Relaxed point defects in Mg2H4As2O9 (P21/c)

Each is one defect in a periodic cell, named by the atoms that it adds and removes. Nearby atoms may have rearranged, and its site needn't be the most stable one. Unless it was free, the lattice is the bulk crystal's, which may come from another functional.

One interstitial Ag atom (AgAs16H32Mg16O72), relaxed in r2SCAN with the lattice free:
137
Lattice="-5.9356 0.0015 7.656 -12.94 0.0146 -0.0212 -19.394 -14.1513 -0.0221" pbc="T T T"
O -10.119 -5.291 0.141
O -16.611 -5.268 0.161
As -25.471 -11.552 0.388
As -19.002 -11.569 0.415
O -24.281 -10.371 0.527
O -16.52 -2.274 0.549
O -17.804 -10.399 0.561
Mg -14.587 -5.403 0.613
O -10.04 -2.29 0.575
Mg -8.097 -5.431 0.681
O -18.172 -7.535 0.933
O -11.789 -7.525 0.871
O -31.226 -13.024 1.04
O -24.755 -13.025 1.035
Mg -22.272 -10.592 1.044
H -10.85 -1.924 0.969
H -4.395 -1.944 0.974
Mg -15.792 -10.594 1.063
As -11.325 -5.943 1.118
O -6.451 -2.176 1.133
O -12.926 -2.138 1.102
As -17.766 -5.949 1.181
O -12.666 -4.928 1.246
O -19.121 -4.961 1.296
H -16.039 -2.703 1.277
H -9.57 -2.722 1.308
O -20.291 -11.157 1.427
O -26.749 -11.141 1.418
H -13.595 -7.526 1.485
H -7.29 -0.665 1.595
H -13.769 -0.644 1.568
O -27.312 -14.115 1.845
O -20.852 -14.115 1.854
O -14.39 -7.091 1.858
H -8.795 -0.379 1.906
H -2.333 -0.383 1.92
H -20.07 -7.445 1.952
O -20.945 -7.025 1.957
H -15.026 -7.806 2.111
H -21.583 -7.724 2.209
O -14.988 -4.062 2.352
O -8.533 -4.076 2.387
O -29.104 -12.025 2.519
O -22.641 -12.038 2.522
H -25.716 -9.83 2.509
H -19.261 -9.814 2.499
As -30.449 -13.024 2.625
As -23.984 -13.041 2.624
O -22.419 -9.274 2.672
O -15.855 -9.248 2.657
O -10.575 -5.956 2.745
Mg -19.484 -3.481 2.733
Mg -13.014 -3.433 2.7
H -24.271 -9.301 2.785
H -17.984 -9.009 2.817
O -16.968 -5.942 2.76
O -10.63 -0.452 2.881
O -4.16 -0.468 2.881
Mg -27.188 -12.516 3.136
Mg -20.721 -12.524 3.149
O -25.147 -9.449 3.207
O -18.785 -9.378 3.226
O -17.47 -3.29 3.251
O -11.02 -3.303 3.263
As -16.268 -4.453 3.386
As -9.822 -4.48 3.409
O -31.629 -12.359 3.62
O -25.16 -12.39 3.633
Ag -25.597 -7.07 3.798
O -13.094 -1.765 3.984
O -6.625 -1.796 3.997
As -28.433 -9.675 4.208
As -21.986 -9.701 4.231
O -27.234 -10.851 4.354
O -20.784 -10.865 4.366
O -19.469 -4.777 4.391
O -13.107 -4.706 4.41
Mg -17.533 -1.631 4.468
Mg -11.067 -1.639 4.481
O -34.094 -13.687 4.736
O -27.625 -13.703 4.736
H -20.27 -5.146 4.8
H -13.983 -4.854 4.831
Mg -25.24 -10.721 4.916
Mg -18.77 -10.673 4.884
O -27.679 -8.199 4.872
O -21.286 -8.213 4.857
O -15.835 -4.881 4.945
O -22.4 -4.907 4.96
As -14.27 -1.114 4.993
As -7.805 -1.131 4.992
H -18.993 -4.341 5.118
H -12.538 -4.325 5.108
O -15.613 -2.117 5.095
O -9.15 -2.13 5.098
O -29.721 -10.079 5.23
O -23.266 -10.093 5.265
H -16.671 -6.431 5.407
H -23.228 -6.349 5.506
H -35.921 -13.772 5.697
H -29.459 -13.776 5.711
O -17.309 -7.13 5.659
H -18.184 -6.71 5.665
O -23.864 -7.064 5.759
O -17.402 -0.04 5.763
O -10.942 -0.04 5.772
H -30.964 -13.489 6.022
H -24.485 -13.511 6.049
H -24.66 -6.629 6.132
O -17.963 -2.998 6.19
O -11.505 -3.014 6.199
H -22.215 -11.452 6.34
H -28.684 -11.433 6.309
O -19.133 -9.194 6.321
O -25.589 -9.227 6.371
As -20.488 -8.205 6.435
O -31.803 -11.979 6.484
O -25.328 -12.017 6.515
As -26.929 -8.212 6.499
H -33.859 -12.211 6.643
H -27.404 -12.231 6.648
Mg -22.462 -3.56 6.554
Mg -15.982 -3.563 6.573
O -13.499 -1.13 6.581
O -7.028 -1.131 6.577
O -26.465 -6.63 6.746
O -20.082 -6.62 6.684
Mg -30.157 -8.724 6.936
O -34.674 -11.866 7.047
O -28.214 -11.865 7.042
Mg -23.668 -8.752 7.004
O -20.45 -3.756 7.056
O -13.974 -3.784 7.09
As -19.252 -2.586 7.201
As -12.783 -2.603 7.229
O -28.135 -8.864 7.476
O -21.643 -8.887 7.456

One interstitial N atom (As16H32Mg16NO72, net moment 1 μB), relaxed in r2SCAN with the lattice free:
137
Lattice="-5.9527 -0.0294 7.6344 -12.9736 -0.0885 -0.0179 19.3627 -14.1131 0.0062" pbc="T T T"
O -3.728 -5.366 0.14
O 2.757 -5.325 0.146
As 6.869 -11.552 0.44
As 13.351 -11.479 0.381
O 1.569 -10.402 0.516
O 8.046 -10.364 0.544
O -10.158 -2.41 0.517
O -3.679 -2.354 0.508
Mg -1.696 -5.506 0.627
Mg 4.792 -5.472 0.635
O 1.169 -7.576 0.912
O 7.667 -7.532 0.928
H -4.511 -2.015 0.881
H 1.985 -2.012 0.934
O 14.071 -12.942 1.039
Mg 10.044 -10.527 1.048
O 7.581 -13.024 1.073
Mg 3.577 -10.548 1.079
As -4.901 -6.037 1.138
As 1.582 -5.995 1.139
O -6.541 -2.28 1.072
O -0.04 -2.234 1.105
O -6.259 -5.058 1.236
O 0.227 -5.009 1.241
H -9.66 -2.813 1.247
H -3.207 -2.748 1.259
O 12.058 -11.072 1.393
O 5.594 -11.142 1.466
H -7.222 -0.678 1.523
H -0.76 -0.654 1.579
O 5.02 -14.132 1.824
O 11.54 -14.065 1.802
H -8.709 -0.342 1.805
H -2.255 -0.323 1.836
H -0.677 -7.508 1.883
H 5.811 -7.464 1.928
O -1.56 -7.108 1.909
O 4.932 -7.052 1.945
H -2.181 -7.818 2.185
H 4.305 -7.754 2.219
O -8.612 -4.181 2.337
O -2.124 -4.142 2.341
O 3.219 -12.076 2.527
O 9.702 -12.031 2.472
H 0.128 -9.788 2.485
H 6.564 -9.823 2.5
As 14.835 -12.965 2.632
As 8.362 -13.021 2.663
O 3.472 -9.272 2.683
O 9.962 -9.224 2.666
O -4.13 -6.007 2.722
O 2.357 -5.971 2.727
Mg -6.62 -3.605 2.682
Mg -0.148 -3.566 2.712
H 1.424 -9.033 2.841
H 7.846 -9.013 2.814
O -10.628 -0.497 2.926
O -4.181 -0.45 2.858
Mg 11.675 -12.36 2.995
Mg 5.135 -12.551 3.159
O 0.604 -9.383 3.228
O 7.038 -9.368 3.22
O -4.608 -3.359 3.191
O 1.875 -3.327 3.209
As -3.414 -4.531 3.354
As 3.071 -4.497 3.361
O 7.176 -12.357 3.649
O 13.658 -12.283 3.618
O -13.221 -1.958 3.934
O -6.71 -1.914 3.942
As -2.63 -9.735 4.215
As 3.866 -9.717 4.238
O -1.413 -10.886 4.321
O 5.058 -10.89 4.381
O -6.599 -4.869 4.354
O -0.114 -4.845 4.365
Mg -11.213 -1.781 4.415
Mg -4.671 -1.693 4.407
N 11.129 -13.585 4.631
O 4.621 -13.796 4.708
H -7.402 -5.233 4.764
H -0.912 -5.217 4.775
Mg 0.583 -10.69 4.876
Mg 7.091 -10.651 4.875
O -1.91 -8.26 4.856
O 4.578 -8.239 4.863
O -9.512 -5.003 4.905
O -3.035 -4.959 4.915
As -14.395 -1.283 4.928
As -7.89 -1.276 4.949
O -2.779 -2.176 5.026
H -6.117 -4.429 5.076
H 0.366 -4.407 5.092
O -9.283 -2.199 5.09
O 10.034 -13.196 5.174
O 2.573 -10.113 5.246
O 9.042 -10.003 5.229
H -3.876 -6.455 5.38
H 2.628 -6.438 5.392
H 2.719 -13.906 5.699
O -4.497 -7.159 5.666
O 2.004 -7.142 5.667
H -5.379 -6.756 5.699
H 1.124 -6.733 5.705
O -4.553 -0.107 5.743
H 8.866 -14.045 5.843
O -11.362 -0.4 5.909
H 1.232 -13.594 6.022
H 7.373 -13.788 6.081
O -11.633 -3.211 6.141
O -5.11 -3.098 6.159
H 3.607 -11.47 6.318
O 0.213 -9.242 6.341
H 10.225 -11.771 6.403
O 6.705 -9.191 6.351
As -1.135 -8.246 6.437
As 5.351 -8.209 6.448
O 0.503 -12.021 6.516
O 6.971 -11.964 6.479
Mg -9.626 -3.71 6.528
Mg -3.118 -3.65 6.524
O -13.71 -1.339 6.545
O -7.116 -1.246 6.534
H 4.936 -12.18 6.65
O -7.221 -6.71 6.65
O -0.703 -6.668 6.664
H -1.301 -12.104 6.827
Mg -4.333 -8.779 6.923
O 4.104 -11.873 7.049
Mg 2.134 -8.741 6.953
O -7.592 -3.876 7.039
O -1.122 -3.86 7.058
O -2.178 -11.845 7.166
As -12.905 -2.772 7.16
As -6.39 -2.714 7.187
O 4.17 -8.87 7.441
O -2.31 -8.874 7.457

One interstitial Be atom (As16BeH32Mg16O72), relaxed in r2SCAN with the lattice free:
137
Lattice="-5.9673 -0.0358 7.6097 -12.9693 0.1009 0.0085 -19.3427 -14.0995 0.1679" pbc="T T T"
O -16.574 -5.145 0.34
As -19.037 -11.367 0.417
O -10.091 -5.232 0.377
As -25.475 -11.46 0.483
O -17.831 -10.222 0.647
O -24.308 -10.274 0.668
Mg -14.526 -5.387 0.767
Mg -8.062 -5.428 0.78
O -9.907 -2.239 0.793
O -16.307 -2.119 0.822
O -18.323 -12.863 1
O -18.18 -7.394 1.036
O -24.743 -12.938 1.113
Mg -22.304 -10.528 1.108
Mg -15.821 -10.54 1.08
O -11.529 -7.602 1.099
H -10.791 -2.129 1.197
As -17.774 -5.814 1.302
O -6.478 -2.14 1.274
H -4.052 -1.778 1.306
O -20.327 -11.044 1.444
As -11.216 -6.006 1.353
O -19.124 -4.818 1.399
H -7.223 -0.528 1.392
H -8.731 -0.28 1.368
O -26.793 -11.051 1.473
O -12.63 -5.139 1.536
H -15.842 -2.658 1.49
H -9.39 -2.728 1.461
O -12.687 -2.352 1.476
O -27.233 -13.912 1.627
H -14.814 -0.432 1.731
H -20.029 -7.367 2.017
O -20.91 -6.961 2.03
O -14.555 -7.016 2.048
O -14.023 -0.039 2.114
H -13.68 -7.375 2.242
H -21.534 -7.673 2.288
H -15.182 -7.741 2.256
Be -12.864 -1.065 2.399
O -29.172 -12.04 2.478
H -25.862 -9.718 2.521
O -8.471 -4.042 2.54
As -30.624 -12.84 2.617
O -22.624 -12.062 2.587
H -19.367 -9.742 2.573
O -14.974 -4.04 2.58
As -24.019 -12.994 2.729
O -15.888 -9.3 2.707
O -22.346 -9.208 2.712
O -11.345 -0.405 2.709
H -24.612 -8.864 2.794
H -18.1 -8.914 2.855
O -10.434 -5.956 2.943
O -17.061 -5.831 2.911
Mg -12.966 -3.738 2.933
Mg -19.47 -3.354 2.913
O -4.333 -0.472 2.893
Mg -27.247 -12.411 3.076
O -25.383 -9.259 3.236
Mg -20.75 -12.524 3.299
O -18.898 -9.265 3.281
O -17.453 -3.173 3.391
O -10.963 -3.331 3.451
O -31.685 -12.069 3.644
As -9.733 -4.476 3.571
As -16.299 -4.39 3.563
O -25.221 -12.266 3.664
O -13.118 -1.791 3.988
O -28.046 -13.801 4.245
O -6.648 -1.7 4.24
As -28.518 -9.584 4.295
As -21.993 -9.623 4.278
O -27.371 -10.815 4.48
O -20.836 -10.829 4.466
O -12.922 -4.879 4.638
O -19.421 -4.584 4.597
Mg -17.572 -1.539 4.641
Mg -11.064 -1.693 4.656
Mg -18.815 -10.579 4.943
Mg -25.286 -10.534 4.884
O -21.246 -8.17 4.927
O -27.751 -8.125 4.903
As -7.975 -0.923 4.92
O -33.926 -13.587 5.001
H -20.215 -4.949 5.018
H -13.709 -5.227 5.093
O -22.292 -4.787 5.135
O -15.915 -4.849 5.111
As -14.264 -1.081 5.067
O -15.624 -2.031 5.221
O -23.306 -9.982 5.269
O -29.842 -9.877 5.273
H -12.41 -4.423 5.329
H -18.925 -4.148 5.324
O -9.153 -2.072 5.276
H -29.585 -13.515 5.504
H -23.119 -6.29 5.558
H -16.746 -6.347 5.572
H -24.639 -6.604 5.666
O -30.384 -14.004 5.755
O -23.763 -7 5.771
O -17.362 -7.056 5.855
H -18.241 -6.644 5.914
O -23.899 -14.071 5.963
H -31.031 -13.33 6.069
H -24.544 -13.336 6.091
H -28.03 -11.467 6.205
H -36.026 -13.613 6.284
H -22.315 -11.382 6.318
O -11.435 -3.022 6.342
O -25.288 -11.805 6.449
O -19.16 -9.184 6.44
O -25.616 -9.061 6.361
O -17.908 -2.994 6.405
O -7.558 -0.031 6.356
O -31.848 -11.884 6.529
As -20.497 -8.178 6.522
As -26.997 -8.122 6.501
H -34.009 -12.099 6.629
O -13.399 -1.178 6.585
Mg -16.009 -3.565 6.715
Mg -22.323 -3.457 6.748
O -20.074 -6.605 6.779
O -26.645 -6.533 6.769
O -21.85 -11.853 7.034
Mg -30.186 -8.649 7.04
Mg -23.712 -8.612 7.036
H -7.062 -0.642 6.961
H -27.756 -12.696 7.053
O -28.268 -11.865 7.061
O -13.959 -3.803 7.15
O -20.356 -3.739 7.312
As -12.754 -2.651 7.326
As -19.238 -2.411 7.379
O -28.148 -8.872 7.46
O -21.691 -8.846 7.495

One interstitial Cu atom (As16CuH32Mg16O72), relaxed in r2SCAN with the lattice free:
137
Lattice="-5.9597 -0.0028 7.6785 -12.9618 0.0182 0.0026 -19.4227 -14.101 0.0244" pbc="T T T"
O -16.583 -5.222 0.184
O -10.154 -5.202 0.22
As -25.531 -11.46 0.461
As -19.057 -11.469 0.451
O -24.33 -10.293 0.607
O -17.863 -10.295 0.589
Mg -8.125 -5.35 0.637
O -16.511 -2.238 0.642
O -10.024 -2.205 0.629
Mg -14.595 -5.373 0.805
O -18.293 -7.453 0.921
O -11.732 -7.467 0.971
H -4.335 -1.853 1.046
H -10.823 -1.838 1.044
O -31.3 -12.92 1.102
O -24.815 -12.931 1.107
Mg -22.321 -10.495 1.116
Mg -15.854 -10.508 1.113
As -17.809 -5.874 1.141
O -6.477 -2.076 1.143
As -11.317 -5.885 1.234
O -19.143 -4.838 1.195
O -12.988 -2.104 1.189
O -12.675 -4.896 1.359
H -16.035 -2.678 1.371
H -9.551 -2.647 1.353
O -26.819 -11.051 1.475
O -20.339 -11.065 1.474
H -13.813 -0.61 1.632
H -7.318 -0.602 1.594
H -20.024 -7.424 1.669
O -27.374 -14.007 1.901
O -20.901 -14.022 1.921
H -8.825 -0.326 1.898
H -2.354 -0.336 1.932
H -13.606 -7.403 2.046
O -20.848 -6.987 1.983
O -14.481 -6.984 2.06
H -21.483 -7.706 2.235
H -15.12 -7.685 2.315
O -15.043 -3.994 2.424
O -8.503 -4.04 2.451
O -29.177 -11.934 2.582
O -22.697 -11.942 2.59
H -25.803 -9.729 2.553
H -19.302 -9.717 2.583
As -30.527 -12.926 2.69
As -24.044 -12.94 2.695
O -15.965 -9.186 2.735
O -22.362 -9.135 2.72
Mg -19.5 -3.392 2.694
O -17.064 -5.896 2.781
O -10.517 -5.888 2.815
Mg -13.038 -3.414 2.796
H -17.961 -9.02 2.898
H -24.533 -8.908 2.864
O -10.682 -0.403 2.903
O -4.217 -0.426 2.906
Mg -27.254 -12.428 3.203
Mg -20.773 -12.422 3.205
O -25.329 -9.283 3.277
O -18.802 -9.296 3.304
H -20.141 -6.161 3.337
O -17.563 -3.283 3.339
O -11.018 -3.222 3.287
As -16.319 -4.419 3.469
As -9.826 -4.395 3.458
O -31.702 -12.262 3.691
O -25.222 -12.267 3.687
H -18.666 -6.008 3.85
O -19.539 -5.573 3.861
O -6.672 -1.815 4.046
O -13.127 -1.718 4.034
As -28.524 -9.612 4.294
As -22.015 -9.585 4.289
O -27.323 -10.777 4.429
O -20.831 -10.767 4.438
O -13.036 -4.709 4.45
Mg -17.595 -1.598 4.538
Mg -11.103 -1.568 4.521
O -34.175 -13.582 4.808
O -27.672 -13.621 4.794
Mg -25.306 -10.582 4.938
O -27.82 -8.134 4.939
H -13.855 -5.047 4.852
Mg -18.823 -10.603 4.96
O -21.288 -8.117 4.967
O -15.924 -4.859 5.034
O -22.419 -4.813 5.044
As -14.319 -1.059 5.022
As -7.839 -1.1 5.033
O -15.657 -2.069 5.12
H -12.558 -4.276 5.178
O -9.201 -2.075 5.17
O -29.803 -10.006 5.325
O -23.315 -9.986 5.292
H -23.256 -6.337 5.476
Cu -20.213 -4.885 5.522
H -16.762 -6.323 5.562
H -36.004 -13.645 5.747
O -23.881 -7.043 5.741
O -30.395 -14.072 5.83
O -23.919 -14.076 5.798
H -29.516 -13.662 5.806
O -17.419 -7.026 5.777
H -24.76 -6.631 5.77
H -31.024 -13.374 6.114
H -24.545 -13.379 6.088
H -18.221 -6.566 6.084
O -11.541 -2.93 6.249
O -17.949 -2.861 6.292
H -28.768 -11.35 6.405
H -22.275 -11.358 6.391
O -25.675 -9.125 6.391
O -19.179 -9.149 6.442
As -27.026 -8.136 6.513
O -31.876 -11.9 6.579
O -25.403 -11.899 6.567
As -20.531 -8.164 6.568
Mg -16.024 -3.496 6.631
O -13.55 -1.053 6.614
O -7.071 -1.089 6.626
H -33.957 -12.13 6.736
H -27.468 -12.122 6.726
Mg -22.559 -3.475 6.658
O -26.612 -6.556 6.765
O -20.089 -6.578 6.863
Mg -23.759 -8.66 7.02
O -28.286 -11.784 7.13
O -21.807 -11.786 7.127
Mg -30.215 -8.652 7.061
O -20.457 -3.755 7.097
O -14.026 -3.697 7.123
As -19.261 -2.515 7.28
As -12.831 -2.521 7.262
O -28.185 -8.796 7.539
O -21.733 -8.811 7.547

One interstitial S atom (As16H32Mg16O72S), relaxed in r2SCAN with the lattice free:
137
Lattice="-5.9568 -0.0377 7.6686 -12.9587 -0.0037 0.0001 19.4336 -14.2282 0.0665" pbc="T T T"
O 2.8 -5.265 0.171
O -3.684 -5.245 0.201
As 6.848 -11.607 0.498
As 13.342 -11.6 0.497
O -3.566 -2.246 0.531
Mg 4.826 -5.443 0.622
O -10.068 -2.28 0.57
O 1.572 -10.427 0.652
O 8.035 -10.432 0.654
Mg -1.658 -5.437 0.769
H -4.387 -1.874 0.895
O 1.271 -7.555 0.992
O 7.701 -7.509 0.965
H -10.894 -1.947 0.961
O 7.569 -13.08 1.135
O 14.063 -13.069 1.139
Mg 3.589 -10.63 1.147
O 0.022 -2.183 1.118
O -6.464 -2.125 1.087
Mg 10.05 -10.677 1.169
As 1.644 -5.961 1.179
As -4.867 -5.922 1.176
O 0.287 -4.984 1.31
O -6.224 -4.935 1.254
H -9.605 -2.717 1.304
H -3.135 -2.669 1.291
O 5.562 -11.219 1.518
O 12.049 -11.219 1.511
H -0.83 -0.657 1.588
H -7.314 -0.641 1.56
O 4.869 -7.205 1.683
H 5.779 -7.511 1.817
O 5.018 -14.19 1.937
O 11.489 -14.184 1.933
H -8.82 -0.373 1.887
H -2.335 -0.37 1.903
H 4.276 -7.843 2.132
H -0.701 -7.408 2.203
O -1.574 -6.99 2.194
H -2.204 -7.707 2.404
O -8.523 -4.079 2.419
O -2.037 -4.068 2.394
O 3.223 -12.083 2.62
O 9.698 -12.125 2.621
H 0.119 -9.862 2.599
H 6.6 -9.863 2.619
As 8.342 -13.106 2.721
As 14.836 -13.075 2.723
Mg -0.059 -3.496 2.746
Mg -6.53 -3.389 2.668
O 3.52 -9.313 2.788
O 9.947 -9.347 2.779
O -4.109 -5.875 2.772
O 2.437 -5.933 2.756
H 7.937 -9.161 2.945
H 1.412 -9.087 2.93
O -10.678 -0.459 2.883
O -4.171 -0.424 2.886
Mg 5.141 -12.589 3.233
Mg 11.623 -12.607 3.245
O 1.944 -3.28 3.237
O -4.476 -3.195 3.174
O 0.599 -9.438 3.33
O 7.094 -9.445 3.344
As 3.127 -4.461 3.414
As -3.345 -4.416 3.398
O 7.171 -12.441 3.723
O 13.656 -12.43 3.727
O -13.131 -1.808 4
O -6.629 -1.78 3.994
S -6.69 -6.237 4.177
As -2.6 -9.799 4.328
As 3.886 -9.779 4.344
O -6.391 -4.608 4.322
O -0.043 -4.799 4.397
O -1.404 -10.971 4.464
O 5.08 -10.951 4.48
Mg -11.089 -1.653 4.484
Mg -4.601 -1.614 4.478
O 4.72 -13.783 4.828
O 11.197 -13.803 4.848
H -7.892 -6.184 4.767
H -0.84 -5.178 4.8
O -1.832 -8.348 4.934
Mg 7.092 -10.762 4.995
Mg 0.602 -10.743 4.987
O -9.549 -4.919 4.989
O -2.999 -4.872 4.957
As -7.819 -1.157 5.005
As -14.307 -1.137 4.993
O 4.608 -8.335 5.05
H 0.445 -4.384 5.128
O -9.162 -2.157 5.095
O -2.702 -2.115 5.122
H -5.938 -4.348 5.152
O 2.591 -10.182 5.345
O 9.078 -10.202 5.349
H -5.12 -6.987 5.388
H -3.638 -6.538 5.534
H 2.62 -6.474 5.472
H 9.351 -13.87 5.821
O -4.26 -7.247 5.784
O 2.033 -7.203 5.76
H 1.139 -6.824 5.798
O -10.96 -0.057 5.784
O -4.511 -0.048 5.803
H 2.841 -13.867 5.891
H 1.329 -13.582 6.14
H 7.846 -13.587 6.134
O -5.061 -3.06 6.204
O -11.527 -3.022 6.203
H 3.614 -11.543 6.442
H 10.089 -11.513 6.439
O 0.258 -9.277 6.463
O 6.749 -9.291 6.465
As -1.103 -8.296 6.534
O 0.507 -12.071 6.605
O 7.004 -12.077 6.606
Mg -9.526 -3.621 6.578
Mg -3.069 -3.599 6.581
O -13.535 -1.154 6.578
O -7.055 -1.195 6.592
As 5.37 -8.357 6.661
O -0.712 -6.693 6.681
H 4.886 -12.352 6.761
H 11.379 -12.303 6.751
O -7.26 -6.807 7.032
Mg -4.299 -8.808 7.09
Mg 2.166 -8.809 7.085
O -7.524 -3.852 7.115
O -1.052 -3.801 7.088
O 4.07 -12.01 7.163
O 10.565 -11.962 7.16
As -6.343 -2.669 7.237
As -12.819 -2.627 7.207
O -2.278 -9.003 7.505
O 4.181 -9.084 7.588

One interstitial F atom (As16FH32Mg16O72, net moment 1 μB), relaxed in r2SCAN with the lattice free:
137
Lattice="-5.9645 -0.0046 7.605 -12.9787 -0.0141 -0.0019 19.4526 -14.1833 -0.0003" pbc="T T T"
O -3.663 -5.312 0.149
O 2.814 -5.24 0.202
As 6.853 -11.582 0.381
As 13.324 -11.595 0.402
O 8.026 -10.39 0.523
O 1.517 -10.405 0.615
O -10.023 -2.321 0.562
O -3.5 -2.31 0.601
Mg -1.629 -5.495 0.654
Mg 4.858 -5.428 0.666
O 1.389 -7.564 0.897
O 7.696 -7.527 0.901
O 7.579 -13.055 1.005
O 14.08 -13.061 1.015
Mg 10.052 -10.632 1.023
H -10.828 -1.972 0.981
H -4.29 -1.93 1.018
Mg 3.579 -10.63 1.052
As -4.859 -5.961 1.133
O -6.523 -2.198 1.133
O 0.026 -2.215 1.139
As 1.674 -5.971 1.211
O -6.202 -4.959 1.225
O 0.286 -5.041 1.347
H -9.532 -2.754 1.284
H -3.033 -2.777 1.319
O 11.984 -11.306 1.359
O 5.56 -11.209 1.394
H -7.358 -0.732 1.587
H -0.814 -0.682 1.586
O 5.024 -14.18 1.844
H 5.876 -7.457 1.885
O -1.607 -7.083 1.931
O 4.999 -7.043 1.936
H -8.861 -0.424 1.903
H -2.325 -0.401 1.853
O -7.976 -0.025 1.877
H -2.24 -7.803 2.12
H 4.379 -7.753 2.21
H 1.014 -9.611 2.29
O -8.53 -4.06 2.352
O -2.085 -4.094 2.357
O 3.211 -12.087 2.507
O 9.684 -12.091 2.508
H 6.571 -9.843 2.475
As 8.337 -13.083 2.6
As 14.844 -13.072 2.598
O 3.595 -9.3 2.618
O 9.913 -9.332 2.63
H -0.942 -7.105 2.657
O -4.131 -5.939 2.735
Mg -6.55 -3.502 2.721
H 7.896 -9.111 2.789
O 2.494 -5.931 2.762
Mg -0.078 -3.491 2.768
O -10.703 -0.484 2.824
O -4.183 -0.466 2.834
Mg 5.131 -12.57 3.124
Mg 11.623 -12.563 3.099
O 0.677 -9.477 3.191
O 7.07 -9.424 3.197
O -4.549 -3.29 3.208
O 1.969 -3.282 3.212
H 0.58 -8.497 3.336
As -3.377 -4.486 3.371
As 3.172 -4.436 3.39
O 7.155 -12.421 3.59
O 13.66 -12.409 3.588
F 0.261 -7.107 3.783
O -13.138 -1.808 3.976
O -6.633 -1.796 3.974
As -2.65 -9.782 4.175
As 3.899 -9.731 4.192
H -0.061 -5.719 4.228
O 5.07 -10.928 4.356
O 11.531 -10.922 4.355
O -6.548 -4.793 4.367
O -0.16 -4.738 4.373
Mg -4.609 -1.647 4.441
Mg -11.101 -1.655 4.466
O 4.705 -13.751 4.73
O 11.225 -13.734 4.74
Mg 0.6 -10.726 4.795
Mg 7.072 -10.716 4.843
O -1.972 -8.287 4.802
O 4.652 -8.278 4.829
H -7.374 -5.107 4.775
H 1.465 -7.112 4.909
O -9.391 -4.886 4.934
O -3.073 -4.917 4.945
As -14.322 -1.146 4.966
As -7.815 -1.135 4.964
H -6.049 -4.375 5.089
O -9.162 -2.127 5.055
O -2.689 -2.13 5.057
O 9.052 -10.157 5.212
O 2.607 -10.123 5.206
H -0.496 -4.604 5.275
H -3.857 -6.465 5.354
H 2.763 -6.415 5.446
O -4.477 -7.174 5.628
O 2.128 -7.133 5.636
H 2.847 -13.816 5.712
H 9.383 -13.794 5.661
H -5.354 -6.76 5.681
O -10.954 -0.009 5.688
O -4.503 -0.037 5.72
H 1.335 -13.536 5.978
H 7.881 -13.486 5.977
H 3.556 -11.44 6.245
O 0.236 -9.177 6.217
O -5.038 -3.008 6.17
O -11.462 -2.913 6.204
H 10.055 -11.464 6.281
O 6.724 -9.258 6.339
O 0.496 -12.002 6.424
O 7.045 -12.02 6.431
As 5.381 -8.257 6.431
As -1.152 -8.247 6.353
H 4.813 -12.287 6.546
Mg -9.529 -3.586 6.541
Mg -3.057 -3.587 6.512
O -13.558 -1.157 6.549
H 11.351 -12.244 6.584
O -7.057 -1.163 6.558
O -7.174 -6.691 6.663
O -0.867 -6.654 6.667
Mg -4.336 -8.79 6.899
Mg 2.152 -8.723 6.91
O -0.995 -3.813 6.949
O 4.023 -11.907 6.962
O 10.546 -11.896 7.002
O -7.504 -3.828 7.041
As -12.802 -2.623 7.162
As -6.331 -2.635 7.183
O -2.292 -8.978 7.361
O 4.185 -8.906 7.416
